Relaxed surfaces of Sr7Mn4O15 (P21/c)

Miller indices refer to the conventional cell with roughly a = 6.8 Å, b = 9.6 Å, c = 10.4 Å, beta = 91.9°. A slab's termination, or an adsorbate's site, needn't be the most stable one. Unless it was free, the lattice is the bulk crystal's, which may come from another functional.

A (021) slab (24 Mn, 90 O and 42 Sr atoms, net moment 2.1 μB), relaxed in r2SCAN+U with the first 66 atoms held:
156
Lattice="6.8208 0 0 0.6693 22.8706 0 0 0 29.3195" pbc="T T F"
Sr 5.904 6.298 12.029
Sr 3.746 13.891 12.067
O 5.725 3.471 12.223
O 5.935 15.36 12.335
O 1.271 4.87 12.419
Sr 5.736 0.78 12.461
O 6.988 8.758 12.476
O 5.884 12.646 12.534
Sr 1.419 16.736 12.492
Sr 7.323 20.194 12.476
O 1.221 2.157 12.617
O 1.43 14.045 12.729
Sr 3.409 3.625 12.885
Sr 1.252 11.219 12.923
Sr 2.309 7.191 13.231
O 2.777 19.105 13.178
O 1.773 22.432 13.3
O 3.503 1.056 13.426
Mn 6.614 14.119 13.533
O 4.649 8.001 13.696
O 3.485 11.778 13.757
Sr 3.911 21.272 13.949
Sr 5.013 17.078 13.95
Mn 1.825 1.286 14.147
O 5.767 10.45 14.076
O 4.545 5.293 14.281
Mn 6.447 8.734 14.25
O 6.858 6.85 14.432
Mn 5.163 12.18 14.399
O 4.817 14.068 14.451
O 7.286 18.215 14.465
O 6.227 21.678 14.494
Sr 6.821 4.054 14.66
O 7.155 15.489 14.66
O 1.263 9.301 14.825
O 6.784 1.259 14.887
O 7.025 12.764 14.855
O 2.673 16.91 14.869
Mn 2.327 18.799 14.921
O 2.275 2.816 15.039
Mn 1.043 22.245 15.069
Mn 4.996 6.822 15.172
O 1.723 20.529 15.244
Sr 3.579 9.707 15.37
Sr 2.477 13.901 15.369
O 2.171 0.108 15.623
O 4.005 19.201 15.563
Mn 0.876 16.86 15.786
O 3.318 7.052 15.894
O 5.717 8.547 16.02
Sr 4.511 0.917 16.088
O 4.713 11.874 16.142
Sr 3.411 4.483 16.434
Sr 6.238 19.76 16.396
O 6.06 16.934 16.59
O 5.6 5.952 16.702
Sr 6.988 10.785 16.843
Sr 6.071 14.243 16.828
O 1.606 18.333 16.786
O 7.323 22.221 16.843
O 5.55 3.238 16.901
Sr 1.084 7.328 16.859
O 1.556 15.619 16.984
O 1.095 4.637 17.096
Sr 0.917 1.811 17.29
Sr 3.744 17.088 17.252
Sr 3.643 0.375 7.737
O 5.62 2.117 7.943
O 6.356 22.168 8.136
O 1.3 0.747 8.347
Sr 1.083 3.192 8.343
Sr 0.369 6.971 8.537
Sr 1.56 20.814 8.64
O 2.364 5.538 8.674
O 1.435 9.027 8.963
Mn 6.348 0.773 9.074
Sr 2.939 16.31 9.207
O 3.822 10.363 9.252
O 5.097 17.43 9.338
O 3.875 21.34 9.27
Sr 3.553 7.905 9.567
O 1.887 18.572 9.593
Mn 6.884 18.085 9.713
O 6.312 19.915 9.682
Sr 4.746 3.504 9.839
Mn 2.241 10.68 9.862
O 4.857 14.765 9.941
Mn 5.602 21.598 9.931
O 4.568 0.7 9.979
O 6.933 4.765 10.024
O 0.511 16.205 10.036
O 5.866 8.106 10.146
O 6.859 2.084 10.29
O 7.443 22.241 10.433
O 2.349 3.417 10.481
Mn 2.019 5.318 10.498
O 2.414 12.308 10.529
Sr 6.995 13.553 10.512
O 7.104 10.672 10.557
Mn 0.658 8.878 10.712
O 1.44 7.057 10.77
Mn 5.44 16.271 10.798
Sr 4.026 19.11 10.896
Sr 2.234 0.383 11.065
O 3.706 5.688 11.065
O 2.463 9.527 11.3
Mn 0.568 3.391 11.467
O 3.693 16.54 11.49
Sr 4.883 10.368 11.713
O 6.14 17.975 11.724
O 5.065 21.353 11.668
O 2.453 9.578 17.553
O 1.449 13.026 17.573
Sr 2.521 20.743 17.675
O 3.846 14.498 17.765
Mn 6.257 4.697 17.887
O 4.92 21.412 17.958
O 3.14 2.377 18.088
Sr 4.641 7.679 18.39
Sr 3.473 11.791 18.355
O 5.328 1.006 18.534
Mn 2.151 14.696 18.534
O 5.837 12.261 18.725
O 7.178 20.336 18.702
Mn 6.881 22.181 18.697
Mn 4.793 2.766 18.816
O 4.471 4.703 18.775
O 6.905 8.735 18.83
Sr 0.538 17.319 18.891
O 5.224 18.713 18.852
O 6.803 6.018 19.015
O 1.712 22.773 19.064
O 6.667 3.386 19.213
O 7.053 14.741 19.196
O 2.28 7.41 19.314
Mn 1.924 9.346 19.328
O 2.674 16.243 19.346
Mn 5.175 20.35 19.381
O 1.284 11.063 19.486
Mn 0.619 12.839 19.504
Sr 2.124 4.467 19.568
Sr 3.295 0.362 19.945
O 2.467 13.515 19.919
O 3.669 9.636 19.975
O 3.661 20.576 20.029
Mn 0.491 7.321 20.235
Sr 4.803 14.302 20.194
O 5.98 21.734 20.279
O 4.166 2.746 20.512
Sr 6.05 10.379 20.644
O 5.532 7.298 20.936
Sr 5.763 4.811 20.992
O 1.16 8.838 21.113
O 6.568 12.767 21.076
O 1.235 6.011 21.355
Sr 3.213 7.777 21.586

A (001) slab (16 Mn, 60 O and 28 Sr atoms), relaxed in r2SCAN+U:
104
Lattice="9.6292 0 0 0 13.6416 0 0 0 25.7723" pbc="T T F"
O 0.026 0.005 7.862
O 1.682 5.743 8.024
O 2.549 12.801 7.985
Sr 4.877 13.579 8.107
Sr 2.975 3.779 8.156
Sr 2.969 10.454 8.254
Mn 1.518 0.551 8.498
Mn 1.437 7.432 8.51
O 7.137 12.658 8.539
O 7.542 5.797 8.742
O 0.862 2.415 8.812
O 0.672 9.191 8.764
O 4.98 4.588 9.129
O 3.231 1.523 9.215
O 4.83 11.457 9.233
Sr 9.306 11.571 9.232
O 3.02 8.244 9.308
Sr 8.223 1.189 9.683
Sr 9.58 4.66 9.652
Mn 6.454 5.094 9.863
Sr 8.06 8.077 9.922
O 7.216 3.446 9.96
O 7.204 10.314 10.009
Mn 6.411 11.941 10.023
O 1.098 0.268 10.258
O 0.8 7.071 10.331
O 5.728 0.198 10.42
O 5.824 6.986 10.389
Mn 1.727 2.158 10.502
Mn 1.543 8.924 10.546
O 2.401 3.886 10.562
O 2.252 10.645 10.57
Sr 3.448 6.151 10.81
Sr 3.368 12.864 11.003
Sr 4.913 2.502 11.068
Sr 4.847 9.323 11.137
O 7.943 12.713 11.188
O 7.961 5.847 11.301
O 0.229 2.63 11.492
O 0.121 9.395 11.587
O 5.652 4.81 11.678
O 5.606 11.634 11.849
O 2.74 1.61 11.945
O 2.599 8.376 11.957
Mn 6.398 6.552 12.119
Mn 6.419 13.42 12.159
O 7.209 1.415 12.417
O 7.174 8.226 12.413
Sr 7.813 3.722 12.586
Sr 7.854 10.589 12.572
O 4.77 7.138 12.814
Sr 9.615 0.347 12.879
Sr 0.01 7.142 12.893
O 4.855 0.351 12.959
Sr 1.811 3.768 13.187
Sr 1.772 10.542 13.2
O 2.416 6.074 13.357
O 2.45 12.906 13.36
Mn 3.205 7.711 13.614
Mn 3.226 0.938 13.654
O 6.884 5.88 13.828
O 7.027 12.754 13.816
O 4.019 9.497 13.923
O 3.972 2.68 14.095
O 9.505 11.737 14.187
O 9.395 4.86 14.281
O 1.663 1.643 14.473
O 1.682 8.418 14.585
Sr 4.778 11.809 14.637
Sr 4.712 4.988 14.704
Sr 6.256 8.266 14.77
Sr 6.176 1.339 14.964
O 7.223 3.604 15.211
O 7.375 10.484 15.203
Mn 8.081 12.205 15.227
Mn 7.897 5.332 15.271
O 8.824 0.42 15.445
O 3.8 0.504 15.384
O 3.896 7.292 15.354
O 8.525 7.222 15.516
Mn 3.214 9.19 15.749
O 2.407 4.043 15.814
O 2.422 10.818 15.764
Mn 3.169 2.395 15.909
Sr 1.565 13.054 15.851
Sr 0.044 2.832 16.121
Sr 1.402 6.302 16.089
Sr 0.319 9.56 16.54
O 4.795 9.674 16.54
O 6.602 12.883 16.462
O 4.644 2.901 16.644
O 6.394 5.966 16.558
O 2.081 1.692 17.031
O 8.762 5.075 16.962
O 8.952 11.939 17.009
O 2.488 8.474 17.234
Mn 8.189 0.059 17.26
Mn 8.106 6.938 17.275
Sr 6.656 10.677 17.519
Sr 6.649 3.711 17.616
O 7.94 1.747 17.747
Sr 4.747 7.552 17.665
O 7.075 8.329 17.79
O 9.598 7.484 17.911

A (110) slab (16 Mn, 60 O and 28 Sr atoms), relaxed in r2SCAN+U with the first 36 atoms held:
104
Lattice="10.3777 0 0 -0.22 11.7982 0 0 0 26.5836" pbc="T T F"
O 3.473 9.849 11.446
O 7.055 0.13 11.535
Mn 0.346 4.955 11.462
O 1.866 0.088 11.565
Sr 2.671 7.29 11.689
Sr 6.418 9.127 11.833
O 0.769 9.361 11.813
Sr 9.47 11.302 11.763
O 2.118 4.713 12.207
O 5.21 6.595 12.295
O 0.022 6.516 12.351
Sr 1.638 2.184 12.81
Sr 4.749 3.949 12.807
O 9.938 3.949 12.807
Sr 7.86 5.713 12.805
O 4.287 1.303 13.32
O 9.476 1.382 13.264
O 7.38 3.184 13.407
O 8.509 10.334 13.802
Sr 2.86 10.568 13.782
Sr 6.827 0.608 13.926
Sr 10.186 8.394 13.852
O 2.443 7.768 14.08
O 7.632 7.81 14.05
Mn 9.152 2.942 14.153
O 5.805 9.846 14.168
Sr 1.229 5.239 14.586
Sr 4.997 7.387 14.565
O 3.025 3.273 14.776
O 5.958 5.142 14.8
Mn 7.483 9.39 14.982
O 2.191 0.839 15.068
Mn 3.963 1.623 15.087
O 0.381 2.905 15.076
O 8.662 4.634 15.139
Mn 6.984 3.715 15.299
O 9.405 9.153 7.878
O 7.455 10.937 7.974
O 8.758 6.394 8.335
Sr 7.079 8.387 8.322
O 2.542 3.993 8.387
Sr 10.199 4.436 8.353
Sr 3.142 6.571 8.411
O 7.851 3.846 8.62
O 5.995 5.924 8.624
Mn 9.081 10.624 8.724
Sr 5.338 3.468 8.815
Sr 1.697 1.261 9.304
O 3.029 11.129 9.328
O 6.239 1.356 9.398
Mn 7.684 5.448 9.417
O 2.255 8.679 9.527
O 0.399 10.847 9.501
O 8.929 0.627 9.605
Mn 3.946 9.574 9.723
O 5.565 10.34 9.703
Mn 6.98 11.674 9.664
O 4.738 7.896 9.791
O 1.27 5.799 9.968
Sr 10.031 7.853 9.955
Mn 2.48 4.194 10.232
O 8.253 9.842 10.15
O 3.907 5.386 10.258
O 0.82 3.267 10.418
Mn 5.548 6.269 10.507
O 3.487 2.712 10.61
O 9.108 4.984 10.567
O 7.258 7.074 10.571
Mn 1.737 10.309 10.577
O 6.401 4.624 10.845
Sr 8.171 2.605 10.916
Sr 4.594 0.569 11.041
O 5.577 2.498 15.332
O 1.101 9.734 15.544
O 4.772 0.005 15.625
Sr 9.943 0.008 15.574
O 8.221 2.088 15.604
Mn 2.25 8.139 15.85
O 3.724 9.346 15.939
O 0.602 7.186 16.007
O 8.896 8.927 16.045
O 7.112 11.007 16.13
Mn 1.81 2.455 16.211
Mn 5.342 10.222 16.157
O 3.274 6.688 16.285
Sr 8.027 6.614 16.405
O 6.286 8.536 16.484
O 3.504 1.966 16.992
Sr 4.25 4.509 17.006
O 6.936 3.975 17.143
O 1.536 4.092 17.06
Mn 0.081 8.815 17.082
Sr 9.527 3.317 17.227
Sr 6.044 1.273 17.299
O 0.744 1.463 17.287
Sr 2.21 11.265 17.31
O 1.856 8.609 17.767
O 10.12 10.444 17.812
O 5.209 10.595 17.964
O 9.482 7.731 18.227
Sr 4.274 8.076 18.172
Sr 7.872 9.714 18.161
Sr 1.539 6.178 18.287
O 3.767 5.973 18.905

A (111) slab (24 Mn, 90 O and 42 Sr atoms, net moment 2 μB), relaxed in r2SCAN+U with the first 64 atoms held:
156
Lattice="11.8002 0 0 4.136 11.9029 0 0 0 29.9758" pbc="T T F"
O 9.246 1.182 12.397
O 3.944 3.061 12.531
Sr 11.883 0.491 12.611
Sr 6.737 2.507 12.575
Sr 8.051 6.442 12.611
O 5.182 7.456 12.566
Sr 14.664 8.473 12.55
Sr 9.366 10.377 12.647
Sr 13.239 4.412 12.673
O 10.921 5.429 12.657
O 12.158 9.824 12.692
O 6.856 11.703 12.826
O 10.164 7.939 13.385
O 7.28 9.025 13.387
O 4.863 9.939 13.54
O 12.689 7.283 13.566
Sr 4.62 5.273 13.959
Sr 10.177 3.271 14.079
Mn 10.988 6.417 14.223
Mn 5.666 8.173 14.214
Mn 11.801 8.857 14.217
Mn 6.53 10.595 14.239
Sr 12.587 11.848 14.311
O 6.006 0.885 14.359
O 0.896 2.523 14.365
Sr 3.462 1.749 14.542
O 6.591 6.7 14.769
O 10.619 10.154 14.835
O 10.713 0.648 14.948
O 9.422 5.741 14.871
O 11.98 5.077 15.037
O 4.083 7.632 14.982
O 8.148 11.028 15.037
O 8.077 2.522 15.091
O 13.247 9.506 15.125
O 1.541 0 15.238
O 2.738 4.413 15.202
O 5.569 3.454 15.304
Sr 8.697 8.405 15.531
O 11.263 7.631 15.708
O 6.153 9.269 15.714
Mn 12.972 3.737 15.85
Sr 3.709 10.209 15.762
Mn 9.765 11.462 15.834
Mn 12.158 1.297 15.856
Mn 6.494 1.981 15.859
Sr 13.783 6.883 15.994
Sr 7.54 4.881 16.114
O 7.297 0.215 16.533
O 11.271 2.871 16.507
O 4.879 1.129 16.686
O 1.995 2.215 16.688
O 9.44 10.354 17.248
O 11.802 0.33 17.381
O 13.039 4.725 17.416
Sr 10.721 5.742 17.4
Sr 6.93 11.68 17.426
Sr 9.296 1.681 17.523
O 6.978 2.698 17.507
Sr 4.109 3.712 17.462
O 8.215 7.093 17.542
Sr 5.423 7.647 17.498
Sr 12.077 9.663 17.462
O 14.713 8.972 17.676
O 9.021 9.924 7.698
O 11.975 0.754 7.829
O 14.491 8.103 7.807
O 6.839 2.467 7.939
Sr 4.499 3.09 7.922
Sr 5.057 7.517 7.93
Sr 9.148 1.271 8.012
Sr 12.164 9.405 7.991
Sr 6.73 11.294 8.078
O 4.604 5.31 8.499
O 14.072 10.755 8.541
O 11.265 11.655 8.541
O 4.664 0.678 8.625
O 4.798 9.954 8.644
Sr 8.637 8.034 9.18
Mn 9.563 10.822 9.215
Mn 6.375 1.308 9.339
Sr 2.335 6.068 9.331
Mn 14.847 9.174 9.304
Mn 15.734 11.582 9.275
Sr 12.313 2.681 9.422
O 9.917 3.581 9.511
Sr 7.454 4.385 9.643
O 2.85 3.323 9.9
O 6.623 7.076 9.924
O 10.518 9.364 9.862
O 10.485 0.992 10.017
O 1.328 0.295 10.146
O 4.017 7.805 10.115
O 13.291 8.569 10.062
O 7.981 10.305 10.081
O 7.958 1.787 10.195
O 5.478 2.736 10.197
O 12.068 5.224 10.272
O 9.466 6.182 10.46
O 5.933 0.082 10.8
O 15.231 10.385 10.82
Sr 12.662 11.159 10.787
Sr 3.537 1.013 10.938
Mn 5.106 6.466 10.881
Mn 9.584 2.295 11.002
Mn 4.272 3.968 10.951
Mn 10.444 4.72 10.984
Sr 5.876 9.608 11.204
Sr 11.476 7.601 11.311
O 3.411 5.548 11.495
O 5.919 4.883 11.611
O 11.243 2.955 11.658
O 8.805 3.853 11.808
O 6.194 5.206 18.212
O 3.331 6.27 18.226
O 8.722 4.473 18.38
O 12.712 7.186 18.414
Sr 6.19 0.517 18.944
Sr 12.44 2.541 18.884
O 12.916 11.718 18.982
Mn 6.967 3.654 19.103
Mn 13.518 5.422 19.105
Mn 7.857 6.102 19.082
Mn 14.404 7.839 19.073
O 6.215 10.063 19.069
Sr 8.722 9.045 19.346
Sr 15.458 11 19.422
O 5.336 3.018 19.619
O 2.657 3.937 19.631
O 6.703 7.399 19.71
O 11.87 4.888 19.785
O 4.247 8.264 19.792
O 11.051 9.511 19.827
O 9.411 6.611 19.901
O 8.196 11.768 19.921
O 10.416 1.745 19.973
O 7.913 2.288 19.995
O 13.637 9.267 20.044
O 1.683 0.768 20.163
Sr 4.828 5.76 20.402
Mn 8.942 0.812 20.47
O 7.284 4.861 20.473
O 14.036 6.557 20.53
Mn 6.604 11.071 20.513
Sr 9.646 4.1 20.602
Sr 11.604 7.277 20.684
Sr 3.586 2.102 20.841
Mn 5.835 8.677 20.798
Mn 12.332 10.242 20.89
O 11.502 11.781 21.086
O 7.367 9.529 21.303
O 5.056 10.301 21.373
O 13.875 11.358 21.435
O 5.226 7.666 22.087
Sr 14.928 9.051 22.13
O 12.264 9.244 22.237

A (111) slab (24 Mn, 90 O and 42 Sr atoms, net moment 2 μB), relaxed in r2SCAN+U with the first 64 atoms held:
156
Lattice="11.8002 0 0 4.136 11.9029 0 0 0 29.9758" pbc="T T F"
O 9.246 1.182 12.397
O 3.944 3.061 12.531
Sr 11.883 0.491 12.611
Sr 6.737 2.507 12.575
Sr 8.051 6.442 12.611
O 5.182 7.456 12.566
Sr 14.664 8.473 12.55
Sr 9.366 10.377 12.647
Sr 13.239 4.412 12.673
O 10.921 5.429 12.657
O 12.158 9.824 12.692
O 6.856 11.703 12.826
O 10.164 7.939 13.385
O 7.28 9.025 13.387
O 4.863 9.939 13.54
O 12.689 7.283 13.566
Sr 4.62 5.273 13.959
Sr 10.177 3.271 14.079
Mn 10.988 6.417 14.223
Mn 5.666 8.173 14.214
Mn 11.801 8.857 14.217
Mn 6.53 10.595 14.239
Sr 12.587 11.848 14.311
O 6.006 0.885 14.359
O 0.896 2.523 14.365
Sr 3.462 1.749 14.542
O 6.591 6.7 14.769
O 10.619 10.154 14.835
O 10.713 0.648 14.948
O 9.422 5.741 14.871
O 11.98 5.077 15.037
O 4.083 7.632 14.982
O 8.148 11.028 15.037
O 8.077 2.522 15.091
O 13.247 9.506 15.125
O 1.541 0 15.238
O 2.738 4.413 15.202
O 5.569 3.454 15.304
Sr 8.697 8.405 15.531
O 11.263 7.631 15.708
O 6.153 9.269 15.714
Mn 12.972 3.737 15.85
Sr 3.709 10.209 15.762
Mn 9.765 11.462 15.834
Mn 12.158 1.297 15.856
Mn 6.494 1.981 15.859
Sr 13.783 6.883 15.994
Sr 7.54 4.881 16.114
O 7.297 0.215 16.533
O 11.271 2.871 16.507
O 4.879 1.129 16.686
O 1.995 2.215 16.688
O 9.44 10.354 17.248
O 11.802 0.33 17.381
O 13.039 4.725 17.416
Sr 10.721 5.742 17.4
Sr 6.93 11.68 17.426
Sr 9.296 1.681 17.523
O 6.978 2.698 17.507
Sr 4.109 3.712 17.462
O 8.215 7.093 17.542
Sr 5.423 7.647 17.498
Sr 12.077 9.663 17.462
O 14.713 8.972 17.676
O 9.022 9.927 7.701
O 11.974 0.757 7.832
O 14.482 8.12 7.806
O 6.844 2.466 7.937
Sr 4.499 3.095 7.908
Sr 5.05 7.529 7.906
Sr 9.148 1.272 8.013
Sr 12.164 9.408 7.993
Sr 6.731 11.3 8.079
O 4.563 5.328 8.401
O 14.071 10.762 8.547
O 11.265 11.657 8.546
O 4.664 0.68 8.627
O 4.797 9.963 8.647
Sr 8.634 8.036 9.178
Mn 9.563 10.825 9.219
Mn 6.374 1.314 9.338
Sr 2.339 6.067 9.314
Mn 14.846 9.179 9.306
Mn 15.734 11.587 9.278
Sr 12.315 2.686 9.421
O 9.917 3.583 9.513
Sr 7.461 4.387 9.642
O 2.852 3.329 9.89
O 6.618 7.063 9.905
O 10.517 9.366 9.867
O 10.485 0.997 10.019
O 1.329 0.3 10.149
O 4.02 7.806 10.107
O 13.292 8.575 10.067
O 7.98 10.307 10.084
O 7.959 1.791 10.197
O 5.482 2.748 10.188
O 12.067 5.226 10.271
O 9.465 6.184 10.462
O 5.931 0.089 10.805
O 15.233 10.388 10.826
Sr 12.662 11.162 10.787
Sr 3.538 1.019 10.937
Mn 4.271 3.972 10.949
Mn 5.105 6.471 10.88
Mn 9.584 2.297 11.003
Mn 10.444 4.721 10.983
Sr 5.873 9.613 11.2
Sr 11.477 7.601 11.308
O 3.408 5.554 11.491
O 5.921 4.891 11.61
O 11.244 2.958 11.66
O 8.805 3.855 11.811
O 6.194 5.207 18.214
O 3.332 6.271 18.229
O 8.721 4.474 18.381
O 12.713 7.186 18.416
Sr 6.189 0.517 18.941
Sr 12.44 2.542 18.881
O 12.915 11.718 18.984
Mn 6.967 3.654 19.103
Mn 13.517 5.422 19.104
Mn 7.857 6.102 19.082
Mn 14.404 7.84 19.073
O 6.213 10.064 19.071
Sr 8.722 9.044 19.341
Sr 15.457 11.001 19.421
O 5.336 3.02 19.62
O 2.657 3.937 19.632
O 6.701 7.399 19.711
O 11.869 4.889 19.786
O 4.248 8.268 19.795
O 11.049 9.511 19.828
O 9.41 6.612 19.902
O 8.196 11.767 19.924
O 10.416 1.744 19.975
O 7.913 2.288 19.996
O 13.635 9.268 20.043
O 1.682 0.767 20.166
Sr 4.826 5.755 20.396
Mn 8.941 0.813 20.471
O 7.284 4.862 20.474
O 14.037 6.558 20.531
Mn 6.603 11.072 20.514
Sr 9.647 4.1 20.602
Sr 11.604 7.277 20.684
Sr 3.586 2.103 20.841
Mn 5.835 8.676 20.801
Mn 12.33 10.243 20.89
O 11.501 11.782 21.086
O 7.366 9.524 21.3
O 5.057 10.3 21.377
O 13.874 11.358 21.437
O 5.227 7.666 22.086
Sr 14.922 9.056 22.128
O 12.264 9.244 22.237

A (010) slab (16 Mn, 60 O and 28 Sr atoms, net moment 0.6 μB), relaxed in r2SCAN+U with the first 58 atoms held:
104
Lattice="6.8208 0 0 0.3347 10.3723 0 0 0 34.6584" pbc="T T F"
O 4.713 6.469 12.337
O 0 0 12.515
Sr 4.679 1.739 12.54
Sr 0.167 5.186 12.515
Sr 2.477 8.633 12.49
O 2.443 3.903 12.692
O 2.339 1.201 13.302
O 0.13 2.555 13.485
Sr 6.071 8.329 13.956
Mn 0.541 0.769 14.114
Mn 1.992 2.892 14.145
O 1.438 6.87 14.204
Sr 3.577 5.544 14.305
O 1.556 9.511 14.678
O 5.725 0.497 14.874
O 3.67 2.986 14.896
O 3.838 8.172 14.948
O 5.893 5.683 14.97
O 1.388 4.325 15.166
Sr 3.409 0.358 15.539
O 1.271 1.684 15.64
Mn 0.709 5.955 15.73
Mn 2.16 8.078 15.699
Sr 5.904 3.142 15.888
O 0.298 7.741 16.358
O 2.506 6.387 16.542
O 2.61 9.089 17.151
Sr 0 0 17.329
O 0.167 5.186 17.329
Sr 4.846 6.926 17.304
Sr 2.309 3.447 17.354
O 4.545 1.283 17.507
O 4.649 3.985 18.117
O 6.858 2.632 18.3
Sr 1.252 7.23 18.771
Mn 6.447 4.418 18.928
Mn 4.996 2.295 18.959
O 5.884 8.689 19.019
Sr 3.746 10.014 19.119
O 5.767 6.047 19.492
O 3.318 2.2 19.711
O 1.263 4.689 19.688
O 3.485 7.386 19.762
O 1.43 9.875 19.785
O 5.6 0.861 19.981
Sr 3.579 4.828 20.354
O 5.717 3.502 20.454
Mn 5.163 7.481 20.514
Mn 6.614 9.604 20.545
Sr 1.084 2.044 20.702
O 7.025 7.818 21.173
O 4.817 9.171 21.356
O 4.713 6.469 21.966
O 0 0 22.144
Sr 0.167 5.186 22.144
Sr 2.477 8.633 22.119
Sr 4.679 1.739 22.169
O 2.443 3.903 22.322
O 4.394 1.289 7.938
Sr 2.522 3.038 7.942
Sr 6.52 0.217 7.998
O 0.089 2.559 8.611
O 4.672 3.955 8.561
Mn 6.482 4.387 9.164
O 1.487 4.814 9.32
Sr 1.189 7.245 9.308
Mn 5.02 2.325 9.39
O 5.926 8.683 9.389
Sr 3.79 9.963 9.489
O 5.924 6.003 9.921
O 3.315 2.196 10.144
O 1.447 9.849 10.066
O 3.441 7.413 10.198
O 5.617 0.799 10.294
Sr 3.628 4.843 10.684
Mn 5.164 7.441 10.843
O 5.74 3.387 10.917
Mn 6.619 9.573 10.934
Sr 1.074 1.977 11.165
O 7.059 7.807 11.544
O 4.85 9.157 11.69
O 2.329 1.198 22.93
O 0.119 2.581 23.056
Sr 6.087 8.439 23.606
Mn 0.509 0.795 23.762
Mn 2 2.9 23.797
O 1.388 6.913 23.836
Sr 3.499 5.503 23.952
O 1.557 9.552 24.329
O 5.625 0.603 24.424
O 3.719 2.965 24.47
O 3.826 8.185 24.552
O 1.299 4.373 24.692
O 5.79 5.703 24.702
Sr 3.305 0.448 25.211
O 1.244 1.747 25.176
Sr 6.033 3.126 25.367
Mn 0.725 5.961 25.42
Mn 2.071 8.099 25.381
O 0.295 7.74 25.963
O 2.452 6.391 26.11
Sr 4.808 7.145 26.665
O 2.969 8.95 26.696
O 6.484 5.206 26.767

A (102) slab (24 Mn, 90 O and 42 Sr atoms), relaxed in r2SCAN+U:
156
Lattice="9.6292 0 0 0 17.4046 0 0 0 28.8765" pbc="T T F"
Sr 5.12 7.361 8.23
Sr 9.323 16.063 8.23
O 5.665 4.948 8.488
O 8.778 13.65 8.488
O 4.776 2.359 8.678
O 0.038 11.061 8.678
Sr 2.978 0.815 8.778
O 2.719 6.962 8.783
Sr 1.836 9.518 8.778
O 2.096 15.665 8.783
Mn 6.22 3.164 9.35
Mn 8.224 11.867 9.35
O 7.206 7.099 9.409
O 7.238 15.801 9.409
Sr 3.421 4.466 9.472
Sr 1.394 13.168 9.472
O 7.805 4.37 9.736
O 6.639 13.073 9.736
O 0.817 0.315 9.927
O 3.997 9.017 9.927
Mn 6.455 5.575 10.076
Mn 7.989 14.277 10.076
O 6.91 1.781 10.218
O 7.534 10.483 10.218
O 4.813 6.507 10.472
Sr 9.423 6.504 10.534
O 0.001 15.21 10.472
Sr 5.021 15.206 10.534
O 2.464 2.453 10.585
Mn 3.145 7.343 10.579
O 2.351 11.156 10.585
Mn 1.67 16.045 10.579
O 5.502 3.915 10.857
O 1.592 8.452 10.874
O 8.942 12.617 10.857
O 3.223 17.155 10.874
O 2.344 5.838 11.277
Sr 6.299 8.652 11.329
O 2.471 14.541 11.277
Sr 8.144 17.355 11.329
Mn 1.619 1.067 11.507
Mn 3.196 9.77 11.507
Sr 4.836 1.66 11.829
O 7.05 5.941 11.816
Sr 9.608 10.363 11.829
O 7.394 14.643 11.816
Sr 7.888 3.464 12.035
Sr 6.556 12.166 12.035
O 0.195 1.985 12.118
O 4.619 10.687 12.118
O 3.761 8.078 12.329
O 1.054 16.781 12.329
O 8.664 8.029 12.489
O 5.78 16.731 12.489
Sr 1.794 3.917 12.659
Sr 3.021 12.62 12.659
O 9.465 5.378 12.796
O 4.979 14.08 12.796
O 2.652 1.417 13.019
Sr 4.809 5.821 13.037
O 2.163 10.119 13.019
Sr 0.005 14.523 13.037
O 7.174 1.545 13.368
Mn 8.002 6.329 13.353
O 7.27 10.247 13.368
Mn 6.442 15.032 13.353
Sr 1.451 7.595 13.456
Sr 3.363 16.298 13.456
O 6.504 7.64 13.851
O 7.94 16.343 13.851
O 4.025 3.566 13.967
O 0.789 12.268 13.967
Mn 6.42 0.073 14.151
Mn 8.024 8.775 14.151
O 7.273 4.933 14.274
O 7.171 13.635 14.274
Sr 0 0.973 14.438
O 4.815 0.973 14.438
O 0 9.675 14.438
Sr 4.815 9.675 14.438
O 2.458 5.715 14.602
O 2.356 14.417 14.602
Mn 3.209 1.873 14.725
Mn 1.605 10.575 14.725
O 8.84 7.082 14.909
O 5.604 15.784 14.909
O 1.69 3.007 15.025
O 3.125 11.71 15.025
Sr 6.266 3.053 15.42
Sr 8.178 11.755 15.42
O 2.455 0.4 15.508
Mn 3.187 4.318 15.523
O 2.359 9.103 15.508
Mn 1.627 13.021 15.523
Sr 9.624 4.827 15.839
Sr 4.82 13.529 15.839
O 6.977 0.529 15.857
O 7.467 9.231 15.857
O 4.65 5.27 16.079
O 0.165 13.973 16.079
Sr 6.608 6.731 16.217
Sr 7.835 15.433 16.217
O 3.849 2.619 16.386
O 0.965 11.321 16.386
O 8.576 2.569 16.547
O 5.868 11.271 16.547
Sr 3.074 7.184 16.841
O 5.01 8.663 16.758
Sr 1.741 15.886 16.841
O 9.434 17.365 16.758
Sr 4.793 0.285 17.046
Sr 0.021 8.987 17.046
O 2.236 4.707 17.06
O 2.579 13.409 17.06
Mn 8.01 0.878 17.369
Mn 6.434 9.581 17.369
Sr 1.485 1.996 17.547
Sr 3.33 10.698 17.547
O 7.159 4.809 17.598
O 7.285 13.512 17.598
O 6.406 2.195 18.001
O 0.686 6.733 18.019
O 8.038 10.898 18.001
O 4.128 15.435 18.019
Mn 7.959 3.305 18.297
Sr 4.608 4.144 18.342
O 7.279 8.194 18.29
Mn 6.485 12.007 18.297
Sr 0.207 12.846 18.342
O 7.165 16.897 18.29
O 9.628 4.14 18.404
O 4.816 12.842 18.404
O 2.72 0.165 18.657
O 2.095 8.867 18.657
Mn 1.64 5.073 18.8
Mn 3.175 13.775 18.8
O 8.811 1.63 18.949
O 5.632 10.333 18.949
O 2.989 6.278 19.139
O 1.825 14.98 19.139
Sr 8.235 6.182 19.404
Sr 6.208 14.884 19.404
O 2.391 3.549 19.467
Mn 1.405 7.484 19.526
O 2.423 12.252 19.467
Mn 3.409 16.186 19.526
Sr 6.651 1.13 20.098
O 7.533 3.685 20.092
Sr 7.793 9.833 20.098
O 6.91 12.388 20.092
O 9.591 8.289 20.198
O 4.853 16.991 20.198
O 0.851 5.699 20.388
O 3.964 14.402 20.388
Sr 0.306 3.287 20.646
Sr 4.509 11.989 20.646
